Relaxed crystal structures

NiMnTe3 (Cm), relaxed in r2SCAN+rVV10:
{"group": "Cm", "cell": {"a": 6.772, "b": 3.956, "c": 9.039, "beta": 103.81}, "sites": [["Ni", "2a", 0, 0, 0], ["Mn", "2a", 0.1158, 0, 0.3439], ["Te", "2a", 0.3856, 0, 0.1495], ["Te", "2a", 0.6165, 0, 0.8512], ["Te", "2a", 0.8344, 0, 0.5068]]}

NiMnTe3 (P-3), relaxed in r2SCAN+rVV10:
{"group": "P-3", "cell": {"a": 7.649, "c": 31.263}, "sites": [["Ni", "1a", 0, 0, 0], ["Ni", "3e", 0.5, 0, 0], ["Ni", "2c", 0, 0, 0.1701], ["Ni", "6g", 0.4981, 0.0007, 0.1703], ["Te", "2d", "2/3", "1/3", 0.042], ["Te", "6g", 0.1665, 0.3334, 0.0421], ["Te", "2d", "1/3", "2/3", 0.1292], ["Te", "6g", 0.3337, 0.1685, 0.1289], ["Te", "2d", "2/3", "1/3", 0.2133], ["Te", "6g", 0.1702, 0.3335, 0.2124], ["Te", "6g", 0.3356, 0.0021, 0.3277], ["Mn", "6g", 0.6668, -0.0017, 0.3591], ["Mn", "6g", 0.3347, 0.0012, 0.4145], ["Te", "6g", 0.6668, -0.0009, 0.4458]]}

NiMnTe3 (R-3), relaxed in r2SCAN+rVV10:
{"group": "R-3", "cell": {"a": 6.815, "c": 17.248}, "sites": [["Mn", "6c", 0, 0, 0.3432], ["Ni", "6c", 0, 0, 0.1603], ["Te", "18f", 0.3261, 0.013, 0.2472]]}

NiMnTe3 (P3m1), relaxed in r2SCAN+rVV10:
{"group": "P3m1", "cell": {"a": 3.932, "c": 137.167}, "sites": [["Ni", "1a", 0, 0, 0], ["Ni", "1a", 0, 0, 0.0379], ["Ni", "1a", 0, 0, 0.0756], ["Ni", "1a", 0, 0, 0.1132], ["Ni", "1a", 0, 0, 0.1508], ["Ni", "1a", 0, 0, 0.1886], ["Ni", "1a", 0, 0, 0.2263], ["Ni", "1a", 0, 0, 0.2639], ["Ni", "1a", 0, 0, 0.3016], ["Ni", "1a", 0, 0, 0.3393], ["Ni", "1a", 0, 0, 0.377], ["Ni", "1a", 0, 0, 0.4147], ["Ni", "1a", 0, 0, 0.4524], ["Ni", "1a", 0, 0, 0.4901], ["Ni", "1a", 0, 0, 0.5278], ["Ni", "1a", 0, 0, 0.5651], ["Mn", "1a", 0, 0, 0.5879], ["Mn", "1a", 0, 0, 0.6126], ["Mn", "1a", 0, 0, 0.6374], ["Mn", "1a", 0, 0, 0.6622], ["Mn", "1a", 0, 0, 0.687], ["Mn", "1a", 0, 0, 0.7118], ["Mn", "1a", 0, 0, 0.7366], ["Mn", "1a", 0, 0, 0.7614], ["Mn", "1a", 0, 0, 0.7862], ["Mn", "1a", 0, 0, 0.811], ["Mn", "1a", 0, 0, 0.8358], ["Mn", "1a", 0, 0, 0.8606], ["Mn", "1a", 0, 0, 0.8854], ["Mn", "1a", 0, 0, 0.9102], ["Mn", "1a", 0, 0, 0.935], ["Mn", "1a", 0, 0, 0.96], ["Te", "1b", "1/3", "2/3", 0.9907], ["Te", "1b", "1/3", "2/3", 0.0287], ["Te", "1b", "1/3", "2/3", 0.0663], ["Te", "1b", "1/3", "2/3", 0.1039], ["Te", "1b", "1/3", "2/3", 0.1416], ["Te", "1b", "1/3", "2/3", 0.1793], ["Te", "1b", "1/3", "2/3", 0.217], ["Te", "1b", "1/3", "2/3", 0.2547], ["Te", "1b", "1/3", "2/3", 0.2923], ["Te", "1b", "1/3", "2/3", 0.33], ["Te", "1b", "1/3", "2/3", 0.3677], ["Te", "1b", "1/3", "2/3", 0.4054], ["Te", "1b", "1/3", "2/3", 0.4431], ["Te", "1b", "1/3", "2/3", 0.4808], ["Te", "1b", "1/3", "2/3", 0.5186], ["Te", "1b", "1/3", "2/3", 0.5554], ["Te", "1c", "2/3", "1/3", 0.0091], ["Te", "1c", "2/3", "1/3", 0.0472], ["Te", "1c", "2/3", "1/3", 0.0849], ["Te", "1c", "2/3", "1/3", 0.1225], ["Te", "1c", "2/3", "1/3", 0.1601], ["Te", "1c", "2/3", "1/3", 0.1978], ["Te", "1c", "2/3", "1/3", 0.2355], ["Te", "1c", "2/3", "1/3", 0.2732], ["Te", "1c", "2/3", "1/3", 0.3109], ["Te", "1c", "2/3", "1/3", 0.3485], ["Te", "1c", "2/3", "1/3", 0.3863], ["Te", "1c", "2/3", "1/3", 0.424], ["Te", "1c", "2/3", "1/3", 0.4616], ["Te", "1c", "2/3", "1/3", 0.4993], ["Te", "1c", "2/3", "1/3", 0.5372], ["Te", "1c", "2/3", "1/3", 0.5757], ["Te", "1b", "1/3", "2/3", 0.6003], ["Te", "1c", "2/3", "1/3", 0.625], ["Te", "1b", "1/3", "2/3", 0.6498], ["Te", "1c", "2/3", "1/3", 0.6746], ["Te", "1b", "1/3", "2/3", 0.6994], ["Te", "1c", "2/3", "1/3", 0.7242], ["Te", "1b", "1/3", "2/3", 0.749], ["Te", "1c", "2/3", "1/3", 0.7737], ["Te", "1b", "1/3", "2/3", 0.7985], ["Te", "1c", "2/3", "1/3", 0.8233], ["Te", "1b", "1/3", "2/3", 0.8481], ["Te", "1c", "2/3", "1/3", 0.8729], ["Te", "1b", "1/3", "2/3", 0.8977], ["Te", "1c", "2/3", "1/3", 0.9224], ["Te", "1b", "1/3", "2/3", 0.9472], ["Te", "1c", "2/3", "1/3", 0.9713]]}

NiMnTe3 (R-3m), relaxed in r2SCAN+rVV10:
{"group": "R-3m", "cell": {"a": 3.929, "c": 106.429}, "sites": [["Ni", "6c", 0, 0, 0.0795], ["Ni", "6c", 0, 0, 0.1277], ["Mn", "6c", 0, 0, 0.0276], ["Mn", "6c", 0, 0, 0.4713], ["Te", "6c", 0, 0, 0.1516], ["Te", "6c", 0, 0, 0.2151], ["Te", "6c", 0, 0, 0.2657], ["Te", "6c", 0, 0, 0.3199], ["Te", "6c", 0, 0, 0.3752], ["Te", "6c", 0, 0, 0.4246]]}
